Relaxed point defects in Cd4SeS3 (Pmn21)

Each is one defect in a periodic cell, named by the atoms that it adds and removes. Nearby atoms may have rearranged, and its site needn't be the most stable one. Unless it was free, the lattice is the bulk crystal's, which may come from another functional.

One interstitial Pd atom (Cd32PdS24Se8), relaxed in r2SCAN+rVV10 with the lattice free:
65
Lattice="8.3687 7.2677 6.8275 0 14.5355 13.6551 -16.7375 -14.5379 0.0026" pbc="T T T"
S -14.641 -12.117 0.743
S -6.269 -4.834 0.779
Cd -6.227 -4.789 3.314
Cd 2.146 2.435 3.269
Cd -12.448 -8.401 3.378
Cd -4.184 -1.177 3.398
S -14.538 -9.66 4.142
Se -8.36 -6.073 4.179
S -6.258 -2.416 4.191
Se 0.009 1.074 4.193
Pd 0.009 3.77 4.539
Cd -12.554 -5.996 6.728
Cd -10.407 -2.46 6.732
Cd -6.313 -2.46 6.732
Cd -4.167 1.312 6.703
Cd -1.963 4.796 6.672
Cd 1.981 4.796 6.672
Cd -8.36 -6.089 6.826
Cd 0.009 1.217 6.835
S -8.36 -1.205 7.538
S -14.638 -4.821 7.576
S -10.448 -4.85 7.57
Se -4.168 -1.183 7.573
S -6.271 2.436 7.578
S -2.082 2.434 7.607
S 0.009 6.062 7.636
Se 4.15 6.052 7.582
Cd -8.36 -1.171 10.052
Cd -6.197 2.446 10.113
Cd -2.124 2.479 10.142
Cd 2.168 9.729 10.11
Cd 6.241 9.703 10.096
Cd -12.641 -1.134 10.205
Cd 0.009 5.985 10.17
Cd -4.167 6.091 10.225
S -14.647 -2.438 11.006
S -10.551 -2.392 10.97
Se -8.36 1.244 11.026
S -4.162 1.253 11.014
S -6.238 4.825 10.989
S -2.093 4.851 11.019
Se 0.009 8.493 10.982
S 4.201 8.508 10.994
Cd -10.39 4.827 13.528
Cd -6.33 4.827 13.528
Cd -4.184 8.58 13.531
Cd -2.06 12.092 13.544
Cd 2.078 12.092 13.544
Cd -12.534 1.272 13.556
Cd 0.009 8.49 13.619
Cd -8.36 1.192 13.683
S -10.45 2.446 14.404
S -8.36 6.045 14.417
Se -4.183 6.085 14.4
S -2.08 9.703 14.405
S 0.009 13.289 14.393
Se 4.236 13.32 14.41
Cd -2.154 9.714 16.94
Cd 0.009 13.12 16.912
Cd 6.219 16.996 16.937
Cd -8.36 5.973 16.952
S -10.441 4.829 17.833
S -4.189 8.521 17.842
S -2.113 12.092 17.817
S 4.186 15.776 17.821
